Relaxed structures from a DFT study of these cases:
- a 2-atom Bi cluster on bare α-Al2O3(0001)
- a single Bi adatom on bare α-Al2O3(0001)
- a 3-atom Bi cluster on bare α-Al2O3(0001)
- a 4-atom Bi cluster on bare α-Al2O3(0001)
- a 5-atom Bi cluster on bare α-Al2O3(0001)
- a 6-atom Bi cluster on bare α-Al2O3(0001)

They can include metastable forms and reference structures, such as a clean host or a free molecule. Learned potentials proposed many of the starting structures, and made any amorphous part.

A slab (Al56Bi4O84), relaxed in r2SCAN+rVV10 with the first 35 atoms held:
144
Lattice="12.5758 0 0 -6.2879 10.891 0 0 0 25.3" pbc="T T F"
Al 0.001 0 2
Al 8.085 1.556 2
Al 3.594 3.112 2
Al -0.897 4.668 2
Al 7.187 6.224 2
Al 2.696 7.78 2
Al -1.796 9.336 2
O 11.002 0.59 2.137
O 1.299 1.069 2.137
O 3.871 1.453 2.137
O 6.511 2.146 2.137
O 9.383 2.625 2.137
O -0.621 3.009 2.137
O 2.019 3.702 2.137
O 4.892 4.181 2.137
O 7.464 4.565 2.137
O -2.472 5.258 2.137
O 0.401 5.737 2.137
O 2.972 6.121 2.137
O 5.612 6.814 2.137
O -4.091 7.293 2.137
O -1.519 7.677 2.137
O 1.121 8.369 2.137
O 3.994 8.848 2.137
O 6.565 9.233 2.137
O -3.37 9.925 2.137
O -0.498 10.404 2.137
O 2.074 10.789 2.137
Al 5.39 1.038 3.002
Al 0.899 2.593 3.002
Al 8.984 4.149 3.002
Al 4.492 5.705 3.002
Al 0.001 7.261 3.002
Al -4.49 8.817 3.002
Al 3.594 10.373 3.002
Al 2.696 0.518 3.286
Al 10.781 2.075 3.284
Al 6.288 3.631 3.282
Al 1.798 5.186 3.285
Al -2.694 6.744 3.283
Al 5.391 8.297 3.282
Al 0.897 9.854 3.284
O 4.281 0.065 4.279
O 6.797 0.56 4.286
O 9.592 0.934 4.285
O -0.216 1.615 4.29
O 2.301 2.117 4.288
O 5.104 2.486 4.281
O 7.871 3.172 4.28
O 10.387 3.671 4.283
O 0.611 4.044 4.287
O 3.376 4.729 4.282
O 5.893 5.226 4.273
O 8.698 5.597 4.272
O -1.113 6.284 4.284
O 1.397 6.784 4.279
O 4.2 7.161 4.28
O 6.973 7.846 4.27
O -3.086 8.341 4.279
O -0.288 8.714 4.283
O 2.478 9.397 4.283
O 4.99 9.901 4.279
O -4.775 10.272 4.279
Al 8.085 1.562 5.18
Al 3.599 3.112 5.181
Al -0.897 4.667 5.181
Al 7.187 6.228 5.152
Al 2.689 7.774 5.174
Al -1.799 9.34 5.177
Al -6.283 10.885 5.178
Al 5.389 1.036 5.583
Al 0.903 2.592 5.589
Al 8.984 4.152 5.581
Al 4.489 5.702 5.596
Al -0.004 7.261 5.581
Al -4.485 8.818 5.603
Al 3.592 10.375 5.564
O 5.795 6.708 6.439
O 8.306 7.181 6.445
O 8.387 0.098 6.495
O 11.156 0.466 6.503
O 1.114 0.973 6.492
O 3.887 1.655 6.491
O 6.685 2.031 6.482
O 9.196 2.538 6.481
O -0.606 3.215 6.487
O 2.194 3.591 6.493
O 4.705 4.074 6.464
O 7.474 4.768 6.466
O -2.299 5.143 6.482
O 0.216 5.649 6.491
O 2.975 6.337 6.469
O -1.509 7.883 6.483
O 1.287 8.252 6.481
O 3.809 8.768 6.484
O 6.564 9.453 6.451
O -3.184 9.82 6.466
O -0.681 10.315 6.484
Al 5.404 8.29 7.426
Al 2.694 0.503 7.491
Al 10.782 2.08 7.486
Al 6.28 3.641 7.462
Al 1.814 5.191 7.488
Al -2.708 6.753 7.466
Al 0.889 9.849 7.483
Al 7.186 6.232 7.711
Al 8.08 1.57 7.766
Al 3.599 3.124 7.767
Al -0.894 4.675 7.764
Al 2.701 7.767 7.757
Al -1.818 9.333 7.76
Al -6.267 10.871 7.767
O 6.798 7.767 8.548
O 6.965 0.45 8.623
O 9.602 1.158 8.624
O -0.393 1.513 8.627
O 2.478 2.003 8.63
O 5.119 2.704 8.631
O 7.677 3.095 8.627
O -2.015 3.567 8.631
O 0.629 4.254 8.629
O 3.224 4.656 8.637
O 6.06 5.131 8.581
O 8.694 5.816 8.613
O -1.309 6.197 8.632
O 1.58 6.671 8.634
O 4.23 7.353 8.604
O -2.944 8.23 8.614
O -0.289 8.92 8.625
O 2.294 9.295 8.615
O 5.167 9.767 8.626
O -4.762 10.436 8.637
Al 3.586 10.383 8.586
O -2.199 10.855 8.637
Al 5.387 1.038 8.731
Al 0 7.261 8.726
Al 0.901 2.591 8.75
Al 8.983 4.157 8.755
Al 4.513 5.716 8.974
Al -4.498 8.796 9.042
Bi 5.734 8.2 11.274
Bi -4.029 7.173 11.729
Bi 6.245 5.285 11.784
Bi 6.583 7.299 14.006

A slab (Al56Bi4O84), relaxed in r2SCAN+rVV10 with the first 35 atoms held:
144
Lattice="12.5758 0 0 -6.2879 10.891 0 0 0 25.3" pbc="T T F"
Al 0.001 0 2
Al 8.085 1.556 2
Al 3.594 3.112 2
Al -0.897 4.668 2
Al 7.187 6.224 2
Al 2.696 7.78 2
Al -1.796 9.336 2
O 11.002 0.59 2.137
O 1.299 1.069 2.137
O 3.871 1.453 2.137
O 6.511 2.146 2.137
O 9.383 2.625 2.137
O -0.621 3.009 2.137
O 2.019 3.702 2.137
O 4.892 4.181 2.137
O 7.464 4.565 2.137
O -2.472 5.258 2.137
O 0.401 5.737 2.137
O 2.972 6.121 2.137
O 5.612 6.814 2.137
O -4.091 7.293 2.137
O -1.519 7.677 2.137
O 1.121 8.369 2.137
O 3.994 8.848 2.137
O 6.565 9.233 2.137
O -3.37 9.925 2.137
O -0.498 10.404 2.137
O 2.074 10.789 2.137
Al 5.39 1.038 3.002
Al 0.899 2.593 3.002
Al 8.984 4.149 3.002
Al 4.492 5.705 3.002
Al 0.001 7.261 3.002
Al -4.49 8.817 3.002
Al 3.594 10.373 3.002
Al 2.696 0.52 3.285
Al 10.779 2.075 3.282
Al 6.29 3.63 3.285
Al 1.797 5.188 3.283
Al -2.693 6.741 3.281
Al 5.389 8.298 3.284
Al 0.899 9.853 3.286
O 4.275 0.059 4.29
O 6.792 0.561 4.289
O 9.595 0.93 4.281
O -0.214 1.617 4.28
O 2.303 2.115 4.284
O 5.103 2.488 4.287
O 7.868 3.173 4.283
O 10.384 3.67 4.273
O 0.613 4.041 4.273
O 3.378 4.728 4.285
O 5.888 5.228 4.279
O 8.691 5.605 4.279
O -1.111 6.291 4.27
O 1.405 6.785 4.28
O 4.203 7.158 4.284
O 6.97 7.841 4.284
O -3.094 8.345 4.279
O -0.284 8.717 4.28
O 2.485 9.4 4.279
O 5 9.895 4.287
O -4.78 10.27 4.285
Al 0 0.006 5.181
Al 8.091 1.556 5.182
Al 3.595 3.111 5.181
Al -0.897 4.673 5.152
Al 7.18 6.217 5.173
Al 2.692 7.784 5.178
Al -1.791 9.329 5.178
Al 5.395 1.036 5.589
Al 0.9 2.597 5.58
Al 8.98 4.146 5.598
Al 4.487 5.705 5.582
Al 0.007 7.262 5.603
Al -4.493 8.819 5.563
Al 3.592 10.371 5.583
O -2.289 5.153 6.437
O 0.222 5.625 6.447
O 8.379 0.099 6.493
O 11.175 0.476 6.482
O 1.112 0.982 6.481
O 3.886 1.659 6.487
O 6.686 2.035 6.494
O 9.196 2.517 6.463
O -0.61 3.212 6.467
O 2.192 3.587 6.483
O 4.708 4.093 6.491
O 7.465 4.782 6.468
O 2.982 6.327 6.485
O 5.779 6.697 6.481
O 8.3 7.213 6.484
O -1.521 7.897 6.452
O 1.307 8.264 6.468
O 3.81 8.759 6.485
O 6.59 9.432 6.495
O -3.216 9.801 6.504
O -0.683 10.308 6.493
Al -2.681 6.732 7.423
Al 2.699 0.525 7.486
Al 10.77 2.087 7.462
Al 6.307 3.635 7.49
Al 1.783 5.198 7.469
Al 5.38 8.293 7.483
Al 0.898 9.838 7.492
Al -0.9 4.676 7.711
Al -0.006 0.014 7.767
Al 8.091 1.57 7.769
Al 3.598 3.119 7.764
Al 7.191 6.21 7.755
Al 2.673 7.778 7.763
Al -1.776 9.316 7.768
O 6.97 0.448 8.631
O 9.611 1.15 8.636
O -0.406 1.54 8.626
O 2.478 2.011 8.631
O 5.121 2.699 8.63
O 7.717 3.103 8.637
O -2.028 3.576 8.576
O 0.609 4.261 8.614
O 3.183 4.641 8.631
O 6.071 5.116 8.635
O 8.722 5.795 8.601
O -1.288 6.211 8.55
O 1.547 6.675 8.618
O 4.202 7.365 8.626
O 6.786 7.738 8.616
O -2.919 8.211 8.627
Al -4.499 8.829 8.577
O -0.271 8.88 8.638
O 2.292 9.3 8.638
O 5.168 9.785 8.623
O -4.771 10.494 8.624
O -2.19 10.848 8.627
Al 5.392 1.036 8.749
Al 0.9 2.601 8.745
Al 4.491 5.706 8.728
Al 3.59 10.375 8.731
Al 9.005 4.16 8.996
Al -0.008 7.239 9.039
Bi -2.46 6.627 11.245
Bi -1.923 3.711 11.762
Bi 0.35 5.637 11.759
Bi -1.669 5.727 13.994

A slab (Al56Bi4O84), relaxed in PBEsol with the first 35 atoms held:
144
Lattice="12.5758 0 0 -6.2879 10.891 0 0 0 25.3" pbc="T T F"
Al 0.001 0 2
Al 8.085 1.556 2
Al 3.594 3.112 2
Al -0.897 4.668 2
Al 7.187 6.224 2
Al 2.696 7.78 2
Al -1.796 9.336 2
O 11.002 0.59 2.137
O 1.299 1.069 2.137
O 3.871 1.453 2.137
O 6.511 2.146 2.137
O 9.383 2.625 2.137
O -0.621 3.009 2.137
O 2.019 3.702 2.137
O 4.892 4.181 2.137
O 7.464 4.565 2.137
O -2.472 5.258 2.137
O 0.401 5.737 2.137
O 2.972 6.121 2.137
O 5.612 6.814 2.137
O -4.091 7.293 2.137
O -1.519 7.677 2.137
O 1.121 8.369 2.137
O 3.994 8.848 2.137
O 6.565 9.233 2.137
O -3.37 9.925 2.137
O -0.498 10.404 2.137
O 2.074 10.789 2.137
Al 5.39 1.038 3.002
Al 0.899 2.593 3.002
Al 8.984 4.149 3.002
Al 4.492 5.705 3.002
Al 0.001 7.261 3.002
Al -4.49 8.817 3.002
Al 3.594 10.373 3.002
Al 2.695 0.522 3.302
Al 10.786 2.068 3.293
Al 6.279 3.63 3.295
Al 1.801 5.186 3.297
Al -2.687 6.749 3.29
Al 5.388 8.302 3.296
Al 0.895 9.849 3.299
O 4.272 0.056 4.302
O 6.784 0.548 4.293
O 9.587 0.957 4.312
O -0.221 1.623 4.288
O 2.303 2.111 4.287
O 5.107 2.485 4.292
O 7.873 3.166 4.296
O 10.381 3.684 4.282
O 0.623 4.043 4.279
O 3.395 4.732 4.28
O 5.916 5.222 4.305
O 8.689 5.604 4.297
O -1.135 6.274 4.298
O 1.397 6.779 4.287
O 4.215 7.16 4.289
O 6.968 7.851 4.287
O -3.097 8.337 4.289
O -0.294 8.707 4.291
O 2.487 9.41 4.285
O 4.997 9.906 4.294
O -4.776 10.266 4.287
Al 0.011 0.01 5.199
Al 8.051 1.534 5.205
Al 3.593 3.112 5.196
Al -0.861 4.655 5.175
Al 7.18 6.257 5.199
Al 2.695 7.781 5.184
Al -1.803 9.325 5.205
Al 8.987 4.15 5.479
Al 5.372 1.022 5.614
Al 0.91 2.592 5.643
Al 4.492 5.695 5.606
Al 0.003 7.27 5.635
Al -4.492 8.836 5.589
Al 3.597 10.378 5.597
O 8.389 0.129 6.52
O 11.173 0.488 6.505
O 1.111 0.955 6.475
O 3.877 1.651 6.51
O 6.682 2.015 6.495
O -0.645 3.235 6.458
O 2.219 3.609 6.457
O 4.722 4.079 6.504
O 0.165 5.633 6.476
O 2.987 6.327 6.477
O 5.805 6.685 6.496
O 8.291 7.211 6.495
O -1.536 7.873 6.483
O 1.319 8.281 6.453
O 3.821 8.77 6.498
O 6.589 9.436 6.516
O -3.214 9.798 6.535
O -0.684 10.29 6.513
O 9.218 2.64 6.577
O 7.552 4.724 6.565
O -2.38 5.102 6.586
Al 2.68 0.545 7.537
Al 10.85 2.067 7.498
Al 1.784 5.179 7.499
Al -2.693 6.776 7.486
Al 5.386 8.316 7.508
Al 0.88 9.802 7.535
Al 6.246 3.599 7.552
Al 0.021 0.059 7.813
Al 8.061 1.534 7.831
Al 3.542 3.106 7.8
Al -0.843 4.683 7.791
Al 7.169 6.241 7.823
Al 2.668 7.766 7.766
Al -1.764 9.304 7.817
Al 8.934 4.144 8.022
O -0.362 1.595 8.649
O 2.424 2.015 8.648
O 7.687 3.09 8.625
O 0.643 4.215 8.58
O 8.729 5.785 8.606
O 1.541 6.662 8.57
O 4.208 7.382 8.64
O 6.951 0.417 8.682
O 9.627 1.157 8.659
O 5.082 2.688 8.677
O -2.058 3.588 8.664
O 3.177 4.638 8.661
O 6.053 5.115 8.661
O -1.305 6.205 8.735
O 6.774 7.757 8.67
O -2.922 8.207 8.674
Al -4.502 8.845 8.651
O -0.26 8.829 8.656
O 2.29 9.294 8.655
O 5.192 9.802 8.655
Al 3.599 10.366 8.706
O -4.768 10.51 8.685
O -2.209 10.83 8.677
Al 5.369 1.023 8.805
Al 4.471 5.715 8.783
Al 0.919 2.643 9.287
Al 0.092 7.239 9.318
Bi 10.343 3.15 10.924
Bi -2.452 6.202 10.895
Bi 0.516 3.448 11.948
Bi 0.259 6.506 12.033

A slab (Al56Bi4O84), relaxed in rev-vdW-DF2 with the first 35 atoms held:
144
Lattice="12.5758 0 0 -6.2879 10.891 0 0 0 25.3" pbc="T T F"
Al 0.001 0 2
Al 8.085 1.556 2
Al 3.594 3.112 2
Al -0.897 4.668 2
Al 7.187 6.224 2
Al 2.696 7.78 2
Al -1.796 9.336 2
O 11.002 0.59 2.137
O 1.299 1.069 2.137
O 3.871 1.453 2.137
O 6.511 2.146 2.137
O 9.383 2.625 2.137
O -0.621 3.009 2.137
O 2.019 3.702 2.137
O 4.892 4.181 2.137
O 7.464 4.565 2.137
O -2.472 5.258 2.137
O 0.401 5.737 2.137
O 2.972 6.121 2.137
O 5.612 6.814 2.137
O -4.091 7.293 2.137
O -1.519 7.677 2.137
O 1.121 8.369 2.137
O 3.994 8.848 2.137
O 6.565 9.233 2.137
O -3.37 9.925 2.137
O -0.498 10.404 2.137
O 2.074 10.789 2.137
Al 5.39 1.038 3.002
Al 0.899 2.593 3.002
Al 8.984 4.149 3.002
Al 4.492 5.705 3.002
Al 0.001 7.261 3.002
Al -4.49 8.817 3.002
Al 3.594 10.373 3.002
Al 2.695 0.521 3.309
Al 10.786 2.068 3.301
Al 6.279 3.63 3.303
Al 1.802 5.186 3.305
Al -2.688 6.75 3.299
Al 5.389 8.302 3.304
Al 0.896 9.849 3.306
O 4.273 0.058 4.307
O 6.785 0.547 4.3
O 9.586 0.959 4.323
O -0.221 1.623 4.298
O 2.304 2.111 4.298
O 5.108 2.487 4.301
O 7.873 3.166 4.307
O 10.383 3.683 4.295
O 0.624 4.044 4.289
O 3.395 4.731 4.291
O 5.919 5.222 4.318
O 8.69 5.603 4.307
O -1.136 6.272 4.31
O 1.397 6.778 4.297
O 4.215 7.16 4.299
O 6.966 7.852 4.296
O -3.095 8.336 4.299
O -0.294 8.708 4.301
O 2.484 9.409 4.296
O 4.995 9.905 4.301
O -4.776 10.268 4.298
Al 0.008 0.008 5.208
Al 8.048 1.531 5.215
Al 3.594 3.111 5.208
Al -0.859 4.654 5.189
Al 7.183 6.262 5.209
Al 2.696 7.779 5.195
Al -1.804 9.329 5.213
Al 8.987 4.148 5.494
Al 5.373 1.023 5.632
Al 4.494 5.695 5.626
Al 0.002 7.271 5.649
Al -4.492 8.839 5.622
Al 3.596 10.377 5.621
Al 0.912 2.591 5.657
O 8.381 0.13 6.536
O 11.174 0.492 6.519
O 1.114 0.953 6.495
O 3.875 1.653 6.524
O 6.684 2.018 6.511
O -0.641 3.234 6.481
O 2.218 3.611 6.479
O 4.725 4.077 6.524
O 0.167 5.634 6.498
O 2.984 6.325 6.495
O 5.809 6.69 6.518
O 8.292 7.204 6.507
O -1.538 7.872 6.505
O 1.317 8.282 6.475
O 3.822 8.762 6.514
O 6.574 9.44 6.527
O -3.201 9.811 6.539
O -0.68 10.29 6.528
O 9.223 2.639 6.601
O 7.553 4.718 6.59
O -2.382 5.102 6.609
Al 2.684 0.54 7.548
Al 10.852 2.063 7.516
Al 1.785 5.179 7.522
Al -2.698 6.78 7.505
Al 5.386 8.318 7.521
Al 0.881 9.807 7.549
Al 6.247 3.597 7.572
Al 0.021 0.051 7.828
Al 3.546 3.104 7.82
Al -0.844 4.686 7.819
Al 7.169 6.246 7.844
Al 2.673 7.765 7.786
Al -1.767 9.312 7.831
Al 8.061 1.531 7.851
Al 8.935 4.145 8.048
O 0.642 4.214 8.614
O 8.728 5.787 8.635
O 1.543 6.665 8.6
O 6.949 0.42 8.716
O 9.625 1.148 8.691
O -0.36 1.589 8.675
O 2.427 2.011 8.67
O 5.082 2.682 8.707
O 7.69 3.087 8.652
O -2.059 3.587 8.695
O 3.184 4.637 8.691
O 6.052 5.12 8.692
O 4.21 7.377 8.67
O 6.779 7.759 8.71
O -2.926 8.218 8.705
O -0.263 8.835 8.677
O 2.295 9.294 8.684
O 5.189 9.803 8.689
O -4.77 10.5 8.714
O -2.203 10.833 8.708
O -1.303 6.209 8.763
Al -4.502 8.842 8.844
Al 3.599 10.362 8.837
Al 5.371 1.023 8.904
Al 4.473 5.713 8.878
Al 0.924 2.635 9.314
Al 0.089 7.247 9.339
Bi 10.327 3.135 10.976
Bi -2.48 6.208 10.959
Bi 0.534 3.423 12
Bi 0.264 6.527 12.077

A slab (Al56Bi4O84), relaxed in PBEsol with the first 35 atoms held:
144
Lattice="12.5758 0 0 -6.2879 10.891 0 0 0 25.3" pbc="T T F"
Al 0.001 0 2
Al 8.085 1.556 2
Al 3.594 3.112 2
Al -0.897 4.668 2
Al 7.187 6.224 2
Al 2.696 7.78 2
Al -1.796 9.336 2
O 11.002 0.59 2.137
O 1.299 1.069 2.137
O 3.871 1.453 2.137
O 6.511 2.146 2.137
O 9.383 2.625 2.137
O -0.621 3.009 2.137
O 2.019 3.702 2.137
O 4.892 4.181 2.137
O 7.464 4.565 2.137
O -2.472 5.258 2.137
O 0.401 5.737 2.137
O 2.972 6.121 2.137
O 5.612 6.814 2.137
O -4.091 7.293 2.137
O -1.519 7.677 2.137
O 1.121 8.369 2.137
O 3.994 8.848 2.137
O 6.565 9.233 2.137
O -3.37 9.925 2.137
O -0.498 10.404 2.137
O 2.074 10.789 2.137
Al 5.39 1.038 3.002
Al 0.899 2.593 3.002
Al 8.984 4.149 3.002
Al 4.492 5.705 3.002
Al 0.001 7.261 3.002
Al -4.49 8.817 3.002
Al 3.594 10.373 3.002
Al 2.698 0.522 3.296
Al 10.779 2.076 3.295
Al 6.29 3.629 3.298
Al 1.797 5.189 3.296
Al -2.692 6.738 3.292
Al 5.386 8.299 3.295
Al 0.901 9.853 3.298
O 4.268 0.054 4.308
O 6.79 0.558 4.301
O 9.6 0.928 4.29
O -0.215 1.62 4.288
O 2.303 2.113 4.293
O 5.103 2.485 4.297
O 7.865 3.175 4.293
O 10.382 3.67 4.282
O 0.615 4.041 4.282
O 3.375 4.728 4.296
O 5.883 5.223 4.285
O 8.689 5.612 4.293
O -1.112 6.294 4.277
O 1.406 6.783 4.29
O 4.204 7.159 4.292
O 6.969 7.84 4.291
O -3.093 8.347 4.286
O -0.278 8.717 4.287
O 2.488 9.402 4.288
O 5.009 9.891 4.305
O -4.781 10.271 4.295
Al 0.001 0.02 5.206
Al 8.094 1.555 5.198
Al 3.594 3.109 5.198
Al -0.898 4.675 5.167
Al 7.167 6.209 5.191
Al 2.693 7.785 5.195
Al -1.778 9.321 5.196
Al -4.493 8.817 5.526
Al 5.394 1.036 5.607
Al 0.899 2.602 5.595
Al 8.98 4.147 5.62
Al 4.48 5.702 5.599
Al 0.012 7.259 5.624
Al 3.595 10.368 5.6
O -2.287 5.159 6.45
O 8.382 0.096 6.516
O 11.182 0.468 6.506
O 1.109 0.99 6.5
O 3.884 1.654 6.512
O 6.684 2.036 6.518
O 9.197 2.514 6.478
O -0.612 3.211 6.488
O 2.189 3.587 6.507
O 4.708 4.091 6.51
O 7.463 4.792 6.485
O 0.221 5.622 6.464
O 2.979 6.326 6.508
O 5.772 6.691 6.496
O 8.302 7.246 6.518
O -1.518 7.9 6.462
O 1.31 8.267 6.484
O 3.814 8.758 6.51
O 6.628 9.41 6.544
O -0.692 10.304 6.515
O -3.256 9.777 6.557
Al -2.669 6.73 7.444
Al 2.692 0.534 7.54
Al 10.768 2.092 7.495
Al 6.313 3.639 7.524
Al 1.776 5.202 7.505
Al 5.373 8.282 7.534
Al 0.898 9.834 7.525
Al -0.903 4.678 7.743
Al -0.004 0.022 7.822
Al 8.094 1.578 7.799
Al 3.6 3.123 7.793
Al 7.184 6.208 7.797
Al 2.664 7.775 7.795
Al -1.767 9.306 7.815
Al -4.504 8.836 8.248
O -2.026 3.576 8.609
O 8.726 5.791 8.621
O -1.293 6.213 8.585
O 6.792 7.747 8.624
O -2.936 8.201 8.634
O -4.763 10.489 8.643
O 6.98 0.443 8.664
Al 5.396 1.039 8.741
O 9.613 1.161 8.67
O -0.418 1.546 8.67
O 2.487 2.013 8.676
Al 0.9 2.607 8.735
O 5.125 2.711 8.666
O 7.72 3.11 8.674
O 0.606 4.274 8.654
O 3.172 4.638 8.666
O 6.073 5.11 8.679
Al 4.486 5.704 8.735
O 1.544 6.672 8.658
O 4.194 7.37 8.671
O -0.264 8.875 8.679
O 2.281 9.295 8.677
O 5.167 9.781 8.657
Al 3.584 10.376 8.716
O -2.19 10.845 8.662
Al 9.015 4.16 9.094
Al -0.009 7.231 9.133
Bi -2.663 6.791 11.052
Bi -2.122 3.92 11.878
Bi 0.109 5.89 11.924
Bi -2.109 6.112 13.934

A slab (Al56Bi4O84), relaxed in rev-vdW-DF2 with the first 35 atoms held:
144
Lattice="12.5758 0 0 -6.2879 10.891 0 0 0 25.3" pbc="T T F"
Al 0.001 0 2
Al 8.085 1.556 2
Al 3.594 3.112 2
Al -0.897 4.668 2
Al 7.187 6.224 2
Al 2.696 7.78 2
Al -1.796 9.336 2
O 11.002 0.59 2.137
O 1.299 1.069 2.137
O 3.871 1.453 2.137
O 6.511 2.146 2.137
O 9.383 2.625 2.137
O -0.621 3.009 2.137
O 2.019 3.702 2.137
O 4.892 4.181 2.137
O 7.464 4.565 2.137
O -2.472 5.258 2.137
O 0.401 5.737 2.137
O 2.972 6.121 2.137
O 5.612 6.814 2.137
O -4.091 7.293 2.137
O -1.519 7.677 2.137
O 1.121 8.369 2.137
O 3.994 8.848 2.137
O 6.565 9.233 2.137
O -3.37 9.925 2.137
O -0.498 10.404 2.137
O 2.074 10.789 2.137
Al 5.39 1.038 3.002
Al 0.899 2.593 3.002
Al 8.984 4.149 3.002
Al 4.492 5.705 3.002
Al 0.001 7.261 3.002
Al -4.49 8.817 3.002
Al 3.594 10.373 3.002
Al 2.697 0.519 3.304
Al 10.779 2.075 3.302
Al 6.29 3.63 3.304
Al 1.797 5.188 3.303
Al -2.694 6.741 3.301
Al 5.389 8.298 3.304
Al 0.899 9.853 3.305
O 4.273 0.06 4.31
O 6.792 0.559 4.308
O 9.597 0.931 4.3
O -0.216 1.618 4.299
O 2.303 2.113 4.303
O 5.105 2.49 4.306
O 7.866 3.174 4.302
O 10.384 3.668 4.292
O 0.616 4.043 4.292
O 3.376 4.729 4.304
O 5.889 5.226 4.298
O 8.693 5.606 4.298
O -1.113 6.292 4.289
O 1.406 6.783 4.299
O 4.205 7.159 4.303
O 6.968 7.842 4.303
O -3.094 8.342 4.299
O -0.282 8.718 4.299
O 2.482 9.401 4.299
O 5 9.892 4.306
O -4.778 10.271 4.304
Al 0 0.006 5.204
Al 8.091 1.556 5.206
Al 3.595 3.111 5.205
Al -0.897 4.672 5.177
Al 7.18 6.217 5.197
Al 2.693 7.784 5.202
Al -1.791 9.329 5.202
Al 5.395 1.036 5.622
Al 0.9 2.597 5.612
Al 8.98 4.146 5.628
Al 4.488 5.705 5.615
Al 0.006 7.262 5.634
Al -4.493 8.819 5.596
Al 3.591 10.371 5.616
O 8.376 0.098 6.531
O 11.175 0.479 6.52
O 1.115 0.981 6.518
O 3.883 1.658 6.524
O 6.686 2.038 6.531
O 9.198 2.516 6.501
O -0.612 3.211 6.504
O 2.192 3.591 6.521
O 4.711 4.09 6.528
O 7.463 4.78 6.505
O -2.29 5.155 6.474
O 0.224 5.625 6.485
O 2.98 6.325 6.522
O 5.779 6.7 6.518
O 8.303 7.211 6.522
O -1.522 7.895 6.49
O 1.306 8.266 6.505
O 3.812 8.756 6.522
O 6.587 9.432 6.534
O -3.215 9.804 6.543
O -0.68 10.306 6.53
Al 2.699 0.525 7.527
Al 10.77 2.087 7.505
Al 6.307 3.635 7.532
Al 1.783 5.198 7.512
Al -2.681 6.732 7.468
Al 5.38 8.293 7.525
Al 0.898 9.839 7.535
Al -0.006 0.015 7.811
Al 8.091 1.57 7.815
Al 3.599 3.119 7.809
Al -0.901 4.677 7.757
Al 7.192 6.21 7.801
Al 2.673 7.777 7.808
Al -1.775 9.315 7.815
O -2.025 3.574 8.637
O -1.292 6.209 8.613
O 6.975 0.445 8.695
O 9.611 1.156 8.702
O -0.412 1.537 8.69
O 2.483 2.009 8.693
O 5.121 2.703 8.693
O 7.712 3.1 8.698
O 0.608 4.266 8.68
O 3.18 4.638 8.694
O 6.076 5.113 8.698
O 8.722 5.798 8.662
O 1.551 6.673 8.679
O 4.202 7.371 8.69
O 6.78 7.735 8.679
O -2.914 8.209 8.694
Al -4.5 8.83 8.664
O -0.27 8.884 8.699
O 2.288 9.297 8.701
O 5.173 9.783 8.686
O -4.771 10.502 8.687
O -2.194 10.845 8.691
Al 5.392 1.035 8.835
Al 0.9 2.601 8.827
Al 4.491 5.707 8.814
Al 3.59 10.375 8.817
Al 9.004 4.159 9.074
Al -0.007 7.239 9.116
Bi -2.466 6.624 11.315
Bi -1.926 3.684 11.841
Bi 0.366 5.626 11.842
Bi -1.677 5.72 14.086
